Relaxed structures from a DFT study of Mo on Rh's site at the 1/2⟨110⟩ edge dislocation in Rh (Fm-3m)

They can include metastable forms and reference structures, such as a clean host or a free molecule. Learned potentials proposed many of the starting structures, and made any amorphous part.

The defect in the dipole's cell (MoRh743), relaxed in PBEsol with the first 506 atoms held:
744
Lattice="41.6992 0 0 0.0692 26.1953 2.3156 0 0 9.2623" pbc="T T T"
Rh 36.153 1.019 0.745
Rh 14 1.176 0.719
Rh 38.925 1.153 0.724
Rh 0.006 1.285 0.7
Rh 11.214 1.309 0.691
Rh 2.791 1.379 0.671
Rh 5.601 1.407 0.656
Rh 8.422 1.389 0.664
Rh 22.491 7.32 0.716
Rh 25.157 7.276 0.715
Rh 27.825 7.275 0.715
Rh 30.493 7.317 0.715
Rh 19.832 7.403 0.717
Rh 33.156 7.396 0.716
Rh 17.188 7.516 0.725
Rh 35.806 7.503 0.72
Rh 38.43 7.634 0.739
Rh 33.389 0.894 0.767
Rh 14.578 7.658 0.751
Rh 12.017 7.824 0.811
Rh 41.007 7.792 0.788
Rh 1.848 7.905 0.868
Rh 4.384 7.889 0.949
Rh 9.481 7.899 0.9
Rh 6.939 7.875 0.963
Rh 7.033 3.547 1.344
Rh 12.718 3.399 1.441
Rh 1.308 3.503 1.411
Rh 9.903 3.521 1.391
Rh 4.162 3.551 1.354
Rh 34.696 3.109 1.502
Rh 37.447 3.234 1.481
Rh 40.213 3.371 1.452
Rh 21.224 9.548 1.485
Rh 23.859 9.484 1.477
Rh 26.498 9.463 1.474
Rh 29.138 9.481 1.477
Rh 31.776 9.541 1.483
Rh 18.597 9.649 1.496
Rh 34.407 9.638 1.492
Rh 15.987 9.783 1.515
Rh 37.022 9.764 1.509
Rh 13.395 9.936 1.548
Rh 39.62 9.91 1.537
Rh 34.248 16.243 1.51
Rh 36.844 16.389 1.54
Rh 0.509 10.043 1.577
Rh 3.093 10.103 1.615
Rh 5.663 10.103 1.632
Rh 8.229 10.099 1.623
Rh 10.809 10.058 1.59
Rh 13.569 16.535 1.557
Rh 39.457 16.518 1.558
Rh 0.388 16.619 1.567
Rh 10.941 16.633 1.568
Rh 3.026 16.684 1.574
Rh 5.665 16.708 1.577
Rh 8.304 16.691 1.575
Rh 5.607 5.671 1.94
Rh 2.731 5.662 2.002
Rh 8.459 5.662 1.965
Rh 11.401 5.601 2.108
Rh 16.992 5.339 2.244
Rh 35.967 5.327 2.25
Rh 14.24 5.472 2.208
Rh 38.702 5.452 2.223
Rh 41.498 5.583 2.156
Rh 22.575 11.704 2.241
Rh 25.194 11.664 2.229
Rh 27.812 11.662 2.229
Rh 30.432 11.698 2.241
Rh 7.062 25.436 2.25
Rh 30.541 5.136 2.273
Rh 33.25 5.219 2.264
Rh 19.958 11.789 2.258
Rh 33.052 11.78 2.257
Rh 17.351 11.916 2.278
Rh 35.662 11.901 2.276
Rh 38.263 12.043 2.299
Rh 14.754 12.065 2.305
Rh 12.157 12.201 2.336
Rh 40.862 12.181 2.328
Rh 35.438 18.519 2.309
Rh 38.056 18.652 2.33
Rh 1.667 18.846 2.336
Rh 12.33 18.779 2.334
Rh 40.704 18.763 2.335
Rh 4.334 18.893 2.336
Rh 7.002 18.897 2.336
Rh 9.669 18.858 2.336
Rh 34.92 25 2.33
Rh 37.693 25.135 2.309
Rh 12.598 25.284 2.283
Rh 40.458 25.262 2.287
Rh 1.52 25.368 2.266
Rh 4.286 25.429 2.251
Rh 9.834 25.385 2.261
Rh 1.765 12.274 2.36
Rh 4.365 12.309 2.383
Rh 6.959 12.308 2.386
Rh 9.555 12.281 2.368
Rh 37.538 1.086 3.05
Rh 12.607 1.247 3.021
Rh 40.314 1.221 3.028
Rh 1.398 1.339 3
Rh 4.191 1.401 2.976
Rh 7.014 1.404 2.972
Rh 9.82 1.358 2.991
Rh 23.824 7.293 3.031
Rh 26.491 7.27 3.03
Rh 29.16 7.291 3.031
Rh 21.16 7.357 3.032
Rh 31.826 7.352 3.031
Rh 34.484 7.447 3.033
Rh 18.507 7.456 3.035
Rh 15.878 7.583 3.05
Rh 37.122 7.566 3.042
Rh 31.704 13.924 3.019
Rh 34.305 14.039 3.05
Rh 34.77 0.955 3.071
Rh 13.291 7.742 3.093
Rh 39.725 7.71 3.074
Rh 0.58 7.864 3.14
Rh 16.117 14.2 3.079
Rh 36.904 14.182 3.078
Rh 13.514 14.338 3.102
Rh 39.507 14.319 3.099
Rh 0.423 14.427 3.116
Rh 10.9 14.44 3.12
Rh 3.044 14.491 3.131
Rh 5.663 14.512 3.139
Rh 8.281 14.496 3.134
Rh 36.52 20.767 3.131
Rh 39.245 20.887 3.111
Rh 0.26 20.987 3.099
Rh 11.084 21.003 3.098
Rh 2.967 21.057 3.092
Rh 5.671 21.086 3.089
Rh 8.376 21.067 3.091
Rh 3.115 7.908 3.229
Rh 10.748 7.88 3.169
Rh 5.66 7.875 3.282
Rh 8.213 7.888 3.255
Rh 2.727 3.541 3.696
Rh 5.598 3.55 3.658
Rh 8.47 3.543 3.677
Rh 11.318 3.47 3.736
Rh 33.324 3.054 3.827
Rh 36.07 3.17 3.808
Rh 14.108 3.325 3.774
Rh 38.828 3.302 3.783
Rh 41.604 3.441 3.75
Rh 22.541 9.511 3.796
Rh 25.179 9.468 3.791
Rh 27.818 9.467 3.79
Rh 30.457 9.506 3.795
Rh 19.909 9.594 3.805
Rh 33.093 9.586 3.803
Rh 17.29 9.713 3.82
Rh 35.717 9.698 3.815
Rh 38.323 9.835 3.837
Rh 14.689 9.859 3.846
Rh 32.954 16.171 3.806
Rh 35.545 16.317 3.842
Rh 1.567 23.199 3.843
Rh 9.782 23.215 3.841
Rh 4.304 23.256 3.836
Rh 7.043 23.263 3.835
Rh 12.102 10.006 3.884
Rh 40.914 9.983 3.872
Rh 1.802 10.084 3.913
Rh 4.38 10.106 3.942
Rh 6.945 10.101 3.946
Rh 9.517 10.087 3.924
Rh 38.149 16.457 3.866
Rh 12.256 16.589 3.879
Rh 40.77 16.573 3.879
Rh 1.706 16.656 3.886
Rh 4.346 16.701 3.892
Rh 6.985 16.704 3.892
Rh 9.623 16.667 3.887
Rh 35.018 22.852 3.903
Rh 37.778 22.985 3.877
Rh 12.524 23.124 3.856
Rh 40.526 23.104 3.858
Rh 9.921 5.642 4.338
Rh 4.181 5.672 4.271
Rh 7.027 5.668 4.258
Rh 1.252 5.631 4.398
Rh 15.623 5.404 4.545
Rh 12.839 5.542 4.488
Rh 40.089 5.519 4.515
Rh 26.503 11.659 4.543
Rh 31.895 5.173 4.585
Rh 34.607 5.27 4.573
Rh 37.33 5.388 4.554
Rh 21.266 11.741 4.565
Rh 23.885 11.679 4.55
Rh 29.122 11.675 4.55
Rh 31.743 11.733 4.564
Rh 18.653 11.848 4.583
Rh 34.359 11.836 4.581
Rh 16.052 11.989 4.606
Rh 36.964 11.971 4.602
Rh 13.456 12.138 4.636
Rh 39.562 12.115 4.629
Rh 34.145 18.441 4.602
Rh 36.742 18.589 4.638
Rh 13.655 18.728 4.648
Rh 39.378 18.711 4.65
Rh 36.308 25.068 4.635
Rh 39.076 25.2 4.614
Rh 0.14 25.319 4.592
Rh 11.216 25.34 4.587
Rh 2.901 25.405 4.573
Rh 5.673 25.44 4.565
Rh 8.449 25.417 4.569
Rh 0.464 12.235 4.659
Rh 10.856 12.248 4.668
Rh 3.066 12.298 4.689
Rh 5.662 12.311 4.703
Rh 8.256 12.3 4.695
Rh 0.334 18.808 4.651
Rh 11.001 18.823 4.651
Rh 3 18.874 4.652
Rh 5.669 18.9 4.652
Rh 8.336 18.883 4.652
Rh 0.006 1.285 5.331
Rh 11.214 1.309 5.322
Rh 2.791 1.379 5.302
Rh 5.601 1.407 5.287
Rh 8.422 1.389 5.295
Rh 22.491 7.32 5.347
Rh 25.157 7.276 5.346
Rh 27.825 7.275 5.346
Rh 30.493 7.317 5.347
Rh 19.832 7.403 5.348
Rh 33.156 7.396 5.347
Rh 30.403 13.889 5.319
Rh 33.389 0.894 5.398
Rh 36.153 1.019 5.376
Rh 14 1.176 5.35
Rh 38.925 1.153 5.355
Rh 17.188 7.516 5.356
Rh 35.806 7.503 5.351
Rh 38.43 7.634 5.37
Rh 14.578 7.658 5.382
Rh 12.017 7.824 5.443
Rh 41.007 7.792 5.419
Rh 33.005 13.975 5.351
Rh 35.604 14.11 5.38
Rh 14.817 14.272 5.407
Rh 38.204 14.253 5.405
Rh 12.208 14.394 5.427
Rh 40.813 14.378 5.423
Rh 1.733 14.465 5.44
Rh 9.59 14.474 5.443
Rh 37.885 20.829 5.435
Rh 40.603 20.94 5.42
Rh 1.614 21.026 5.41
Rh 9.729 21.04 5.409
Rh 12.44 20.958 5.419
Rh 4.32 21.077 5.406
Rh 7.023 21.083 5.405
Rh 1.848 7.905 5.5
Rh 9.481 7.899 5.531
Rh 4.354 14.506 5.452
Rh 6.972 14.509 5.454
Rh 35.145 20.702 5.464
Rh 4.384 7.889 5.58
Rh 6.939 7.875 5.594
Rh 1.308 3.503 6.042
Rh 7.033 3.547 5.975
Rh 9.903 3.521 6.022
Rh 4.162 3.551 5.985
Rh 34.696 3.109 6.133
Rh 37.447 3.234 6.112
Rh 12.718 3.399 6.072
Rh 40.213 3.371 6.083
Rh 21.224 9.548 6.116
Rh 23.859 9.484 6.108
Rh 26.498 9.463 6.105
Rh 29.138 9.481 6.108
Rh 31.776 9.541 6.114
Rh 18.597 9.649 6.127
Rh 34.407 9.638 6.123
Rh 15.987 9.783 6.147
Rh 37.022 9.764 6.14
Rh 34.248 16.243 6.141
Rh 5.673 23.266 6.15
Rh 13.395 9.936 6.179
Rh 39.62 9.91 6.169
Rh 0.509 10.043 6.208
Rh 3.093 10.103 6.246
Rh 10.809 10.058 6.221
Rh 36.844 16.389 6.171
Rh 13.569 16.535 6.188
Rh 39.457 16.518 6.189
Rh 0.388 16.619 6.198
Rh 10.941 16.633 6.199
Rh 3.026 16.684 6.205
Rh 5.665 16.708 6.208
Rh 8.304 16.691 6.206
Rh 36.4 22.92 6.205
Rh 39.153 23.047 6.183
Rh 0.198 23.155 6.166
Rh 2.935 23.233 6.154
Rh 8.413 23.245 6.153
Rh 11.152 23.174 6.163
Rh 5.663 10.103 6.263
Rh 8.229 10.099 6.254
Rh 2.731 5.662 6.633
Rh 5.607 5.671 6.571
Rh 8.459 5.662 6.597
Rh 11.401 5.601 6.739
Rh 14.24 5.472 6.839
Rh 41.498 5.583 6.787
Rh 30.541 5.136 6.904
Rh 33.25 5.219 6.895
Rh 16.992 5.339 6.875
Rh 35.967 5.327 6.881
Rh 38.702 5.452 6.854
Rh 22.575 11.704 6.872
Rh 25.194 11.664 6.86
Rh 27.812 11.662 6.861
Rh 30.432 11.698 6.872
Rh 19.958 11.789 6.889
Rh 33.052 11.78 6.888
Rh 17.351 11.916 6.909
Rh 35.662 11.901 6.907
Rh 38.263 12.043 6.93
Rh 14.754 12.065 6.936
Rh 35.438 18.519 6.94
Rh 37.693 25.135 6.94
Rh 12.598 25.284 6.914
Rh 40.458 25.262 6.919
Rh 1.52 25.368 6.897
Rh 4.286 25.429 6.883
Rh 7.062 25.436 6.881
Rh 9.834 25.385 6.892
Rh 12.157 12.201 6.967
Rh 40.862 12.181 6.959
Rh 1.765 12.274 6.991
Rh 4.365 12.309 7.014
Rh 6.959 12.308 7.017
Rh 9.555 12.281 6.999
Rh 38.056 18.652 6.961
Rh 1.667 18.846 6.967
Rh 12.33 18.779 6.965
Rh 40.704 18.763 6.967
Rh 4.334 18.893 6.967
Rh 7.002 18.897 6.967
Rh 9.669 18.858 6.967
Rh 34.92 25 6.961
Rh 1.398 1.339 7.631
Rh 4.191 1.401 7.607
Rh 7.014 1.404 7.603
Rh 9.82 1.358 7.622
Rh 31.704 13.924 7.65
Rh 34.77 0.955 7.702
Rh 37.538 1.086 7.681
Rh 12.607 1.247 7.652
Rh 40.314 1.221 7.659
Rh 23.824 7.293 7.662
Rh 26.491 7.27 7.661
Rh 29.16 7.291 7.662
Rh 21.16 7.357 7.663
Rh 31.826 7.352 7.662
Rh 34.484 7.447 7.663
Rh 18.507 7.456 7.666
Rh 15.878 7.583 7.681
Rh 37.122 7.566 7.673
Rh 13.291 7.742 7.723
Rh 39.725 7.71 7.705
Rh 34.305 14.039 7.682
Rh 16.117 14.2 7.711
Rh 36.904 14.182 7.709
Rh 13.514 14.338 7.733
Rh 39.507 14.319 7.73
Rh 0.423 14.427 7.747
Rh 39.245 20.887 7.742
Rh 0.26 20.987 7.73
Rh 11.084 21.003 7.729
Rh 2.967 21.057 7.723
Rh 5.671 21.086 7.721
Rh 8.376 21.067 7.722
Rh 0.58 7.864 7.771
Rh 10.748 7.88 7.8
Rh 10.9 14.44 7.751
Rh 3.044 14.491 7.762
Rh 5.663 14.512 7.77
Rh 8.281 14.496 7.765
Rh 36.52 20.767 7.763
Rh 3.115 7.909 7.86
Rh 5.66 7.875 7.913
Rh 8.213 7.888 7.885
Rh 2.727 3.541 8.327
Rh 5.598 3.55 8.288
Rh 8.47 3.543 8.308
Rh 36.07 3.17 8.439
Rh 14.108 3.325 8.405
Rh 38.828 3.302 8.414
Rh 41.604 3.441 8.381
Rh 11.318 3.469 8.366
Rh 22.541 9.511 8.427
Rh 25.179 9.468 8.421
Rh 27.818 9.467 8.421
Rh 30.457 9.506 8.426
Rh 19.909 9.594 8.436
Rh 33.093 9.586 8.434
Rh 35.717 9.698 8.446
Rh 32.954 16.171 8.437
Rh 33.324 3.054 8.457
Rh 17.29 9.713 8.451
Rh 38.323 9.835 8.468
Rh 14.689 9.859 8.477
Rh 12.102 10.006 8.515
Rh 40.914 9.983 8.503
Rh 1.802 10.084 8.544
Rh 35.545 16.317 8.473
Rh 38.149 16.457 8.497
Rh 12.256 16.589 8.51
Rh 40.77 16.573 8.51
Rh 1.706 16.656 8.517
Rh 4.346 16.701 8.523
Rh 6.985 16.704 8.523
Rh 9.623 16.667 8.518
Rh 35.018 22.852 8.534
Rh 37.778 22.985 8.508
Rh 12.524 23.124 8.487
Rh 40.526 23.104 8.489
Rh 1.567 23.199 8.474
Rh 9.782 23.215 8.472
Rh 4.304 23.256 8.467
Rh 7.043 23.263 8.466
Rh 4.38 10.106 8.573
Rh 6.945 10.101 8.577
Rh 9.517 10.087 8.555
Rh 4.181 5.672 8.902
Rh 7.027 5.668 8.889
Rh 1.251 5.631 9.029
Rh 9.921 5.642 8.969
Rh 12.839 5.542 9.119
Rh 40.089 5.519 9.145
Rh 31.895 5.173 9.216
Rh 34.607 5.27 9.204
Rh 15.623 5.404 9.176
Rh 37.33 5.388 9.185
Rh 21.266 11.741 9.196
Rh 23.885 11.679 9.181
Rh 26.503 11.659 9.174
Rh 29.122 11.675 9.181
Rh 31.743 11.733 9.195
Rh 18.653 11.848 9.214
Rh 34.359 11.836 9.212
Rh 16.052 11.989 9.237
Rh 36.964 11.971 9.233
Rh 34.145 18.441 9.233
Rh 39.076 25.2 9.245
Rh 0.14 25.319 9.223
Rh 11.216 25.34 9.218
Rh 2.901 25.405 9.204
Rh 5.673 25.44 9.196
Rh 8.449 25.417 9.2
Rh 13.456 12.138 9.266
Rh 39.562 12.115 9.259
Rh 0.464 12.235 9.29
Rh 10.856 12.248 9.299
Rh 3.066 12.298 9.32
Rh 5.662 12.311 9.334
Rh 8.256 12.3 9.326
Rh 36.742 18.589 9.269
Rh 13.655 18.728 9.279
Rh 39.378 18.711 9.28
Rh 0.334 18.808 9.282
Rh 11.001 18.823 9.282
Rh 3 18.874 9.282
Rh 5.669 18.9 9.283
Rh 8.336 18.883 9.282
Rh 36.308 25.068 9.266
Rh 30.403 13.889 9.95
Rh 33.005 13.975 9.982
Rh 35.604 14.11 10.011
Rh 14.817 14.272 10.038
Rh 38.204 14.253 10.035
Rh 1.614 21.026 10.041
Rh 9.729 21.04 10.04
Rh 12.44 20.958 10.05
Rh 4.32 21.078 10.036
Rh 7.023 21.083 10.036
Rh 12.208 14.394 10.057
Rh 40.813 14.378 10.054
Rh 1.733 14.465 10.071
Rh 4.354 14.506 10.083
Rh 6.972 14.509 10.085
Rh 9.59 14.474 10.074
Rh 35.145 20.702 10.095
Rh 37.885 20.829 10.066
Rh 40.603 20.94 10.051
Rh 36.4 22.92 10.836
Rh 39.153 23.047 10.813
Rh 0.198 23.155 10.796
Rh 2.935 23.233 10.785
Rh 8.413 23.245 10.784
Rh 11.152 23.174 10.794
Rh 5.673 23.266 10.781
Rh 16.779 1.034 0.743
Rh 25.082 0.74 0.8
Rh 27.858 0.734 0.801
Rh 22.318 0.795 0.788
Rh 30.63 0.792 0.789
Rh 19.553 0.899 0.766
Rh 23.942 16.063 1.43
Rh 29.078 16.066 1.433
Rh 23.739 2.932 1.528
Rh 26.479 2.906 1.53
Rh 29.216 2.93 1.528
Rh 20.999 3.011 1.516
Rh 31.954 3.004 1.519
Rh 18.252 3.119 1.498
Rh 15.493 3.253 1.474
Rh 21.36 16.122 1.467
Rh 31.661 16.116 1.469
Rh 18.774 16.252 1.507
Rh 16.181 16.406 1.539
Rh 25.235 18.284 2.086
Rh 27.789 18.288 2.098
Rh 22.697 18.267 2.165
Rh 30.328 18.261 2.171
Rh 20.159 18.364 2.25
Rh 22.426 5.139 2.273
Rh 25.132 5.091 2.277
Rh 27.837 5.091 2.277
Rh 19.713 5.226 2.262
Rh 32.866 18.36 2.255
Rh 17.592 18.532 2.305
Rh 14.976 18.669 2.328
Rh 18.147 25.011 2.332
Rh 15.367 25.154 2.306
Rh 23.724 24.785 2.392
Rh 26.533 24.762 2.395
Rh 29.353 24.783 2.386
Rh 20.934 24.875 2.357
Rh 32.14 24.872 2.355
Rh 15.39 1.105 3.047
Rh 21.312 13.933 3.018
Rh 23.912 13.873 2.99
Rh 26.507 13.86 2.979
Rh 29.102 13.869 2.99
Rh 26.488 0.745 3.12
Rh 23.697 0.766 3.112
Rh 29.247 0.757 3.111
Rh 32.01 0.839 3.094
Rh 20.919 0.858 3.095
Rh 18.164 0.965 3.07
Rh 18.713 14.05 3.05
Rh 16.525 20.782 3.132
Rh 13.798 20.905 3.11
Rh 33.756 20.635 3.175
Rh 19.306 20.651 3.187
Rh 22.2 20.542 3.319
Rh 30.884 20.527 3.3
Rh 25.109 20.502 3.414
Rh 27.95 20.508 3.422
Rh 25.227 16.069 3.738
Rh 27.792 16.066 3.739
Rh 25.109 2.914 3.845
Rh 27.848 2.911 3.847
Rh 22.369 2.967 3.839
Rh 30.585 2.962 3.84
Rh 19.626 3.061 3.824
Rh 16.873 3.183 3.803
Rh 22.653 16.087 3.763
Rh 30.368 16.08 3.765
Rh 20.068 16.18 3.803
Rh 17.48 16.332 3.84
Rh 14.877 16.474 3.865
Rh 20.859 22.718 3.948
Rh 32.242 22.715 3.937
Rh 18.02 22.864 3.901
Rh 15.271 23.004 3.876
Mo 23.667 22.598 4
Rh 26.494 22.625 4.029
Rh 29.431 22.621 3.991
Rh 23.963 18.273 4.438
Rh 26.514 18.293 4.4
Rh 29.061 18.268 4.442
Rh 21.43 18.3 4.525
Rh 31.596 18.293 4.533
Rh 23.78 5.108 4.592
Rh 26.485 5.085 4.593
Rh 29.187 5.105 4.591
Rh 21.07 5.179 4.583
Rh 18.356 5.277 4.569
Rh 18.883 18.452 4.597
Rh 16.289 18.604 4.635
Rh 16.754 25.085 4.634
Rh 13.981 25.222 4.61
Rh 22.341 24.815 4.683
Rh 25.11 24.769 4.707
Rh 27.948 24.76 4.702
Rh 30.75 24.821 4.686
Rh 19.54 24.938 4.655
Rh 33.532 24.935 4.657
Rh 22.613 13.894 5.318
Rh 25.211 13.862 5.297
Rh 27.804 13.86 5.297
Rh 20.011 13.984 5.349
Rh 25.088 0.737 5.427
Rh 27.863 0.737 5.434
Rh 22.311 0.796 5.414
Rh 30.629 0.791 5.419
Rh 19.549 0.9 5.398
Rh 16.78 1.033 5.373
Rh 17.415 14.125 5.381
Rh 15.159 20.847 5.435
Rh 32.339 20.574 5.54
Rh 17.904 20.717 5.464
Rh 20.731 20.583 5.558
Rh 23.687 20.506 5.708
Rh 26.521 20.501 5.744
Rh 29.405 20.506 5.69
Rh 20.998 3.009 6.149
Rh 18.251 3.119 6.131
Rh 15.493 3.252 6.106
Rh 21.359 16.117 6.098
Rh 23.942 16.073 6.061
Rh 26.51 16.064 6.051
Rh 29.079 16.066 6.064
Rh 31.661 16.115 6.101
Rh 18.775 16.254 6.138
Rh 23.739 2.933 6.159
Rh 26.478 2.905 6.163
Rh 29.217 2.93 6.161
Rh 31.954 3.003 6.15
Rh 16.181 16.406 6.17
Rh 19.424 22.79 6.228
Rh 33.634 22.783 6.234
Rh 16.652 22.937 6.207
Rh 13.896 23.067 6.181
Rh 25.074 22.632 6.316
Rh 27.973 22.616 6.319
Rh 22.259 22.66 6.268
Rh 30.837 22.656 6.28
Rh 25.236 18.295 6.726
Rh 27.791 18.283 6.727
Rh 22.69 18.261 6.8
Rh 30.328 18.263 6.803
Rh 22.426 5.14 6.903
Rh 25.133 5.092 6.908
Rh 27.837 5.09 6.909
Rh 19.714 5.225 6.893
Rh 20.158 18.365 6.88
Rh 32.866 18.359 6.887
Rh 17.591 18.532 6.936
Rh 15.366 25.154 6.937
Rh 14.976 18.67 6.959
Rh 23.722 24.793 7.026
Rh 26.541 24.761 7.023
Rh 29.347 24.782 7.012
Rh 20.933 24.873 6.984
Rh 32.141 24.872 6.986
Rh 18.15 25.011 6.959
Rh 21.312 13.932 7.649
Rh 23.913 13.874 7.62
Rh 26.507 13.859 7.61
Rh 29.102 13.869 7.621
Rh 26.469 0.729 7.749
Rh 20.936 0.842 7.725
Rh 23.699 0.776 7.728
Rh 29.248 0.758 7.744
Rh 32.009 0.838 7.724
Rh 18.165 0.965 7.702
Rh 15.391 1.105 7.677
Rh 18.713 14.05 7.681
Rh 13.798 20.906 7.741
Rh 19.299 20.644 7.811
Rh 33.755 20.635 7.806
Rh 16.527 20.784 7.765
Rh 30.872 20.531 7.938
Rh 22.199 20.541 7.951
Rh 27.962 20.494 8.043
Rh 25.114 20.512 8.051
Rh 16.874 3.184 8.434
Rh 22.652 16.087 8.393
Rh 25.228 16.069 8.368
Rh 27.793 16.064 8.369
Rh 30.368 16.08 8.396
Rh 20.068 16.18 8.435
Rh 25.109 2.914 8.478
Rh 27.847 2.91 8.478
Rh 22.369 2.967 8.47
Rh 30.585 2.962 8.472
Rh 19.627 3.06 8.455
Rh 17.48 16.332 8.471
Rh 14.877 16.475 8.496
Rh 18.037 22.864 8.535
Rh 15.272 23.004 8.507
Rh 23.66 22.63 8.63
Rh 29.406 22.625 8.624
Rh 20.794 22.716 8.571
Rh 32.241 22.714 8.569
Rh 26.579 22.619 8.656
Rh 26.514 18.298 9.032
Rh 23.963 18.272 9.064
Rh 29.062 18.265 9.076
Rh 23.78 5.11 9.222
Rh 26.484 5.085 9.224
Rh 29.188 5.107 9.222
Rh 21.071 5.178 9.214
Rh 18.355 5.279 9.201
Rh 21.428 18.303 9.158
Rh 31.596 18.294 9.163
Rh 18.882 18.45 9.229
Rh 13.981 25.222 9.241
Rh 16.289 18.605 9.266
Rh 22.324 24.82 9.318
Rh 25.127 24.761 9.337
Rh 27.949 24.769 9.343
Rh 30.748 24.819 9.315
Rh 19.541 24.941 9.292
Rh 33.531 24.934 9.288
Rh 16.755 25.083 9.264
Rh 22.612 13.896 9.948
Rh 25.211 13.863 9.928
Rh 27.804 13.86 9.929
Rh 20.011 13.983 9.981
Rh 17.415 14.125 10.012
Rh 17.911 20.718 10.102
Rh 15.16 20.847 10.067
Rh 20.733 20.587 10.188
Rh 32.341 20.574 10.17
Rh 23.67 20.498 10.326
Rh 29.392 20.506 10.33
Rh 26.535 20.503 10.373
Rh 26.51 16.068 10.681
Rh 16.652 22.936 10.834
Rh 13.897 23.067 10.811
Rh 22.267 22.659 10.939
Rh 30.837 22.654 10.906
Rh 19.431 22.791 10.875
Rh 33.634 22.783 10.865
Rh 25.072 22.617 10.982
Rh 27.973 22.621 10.976
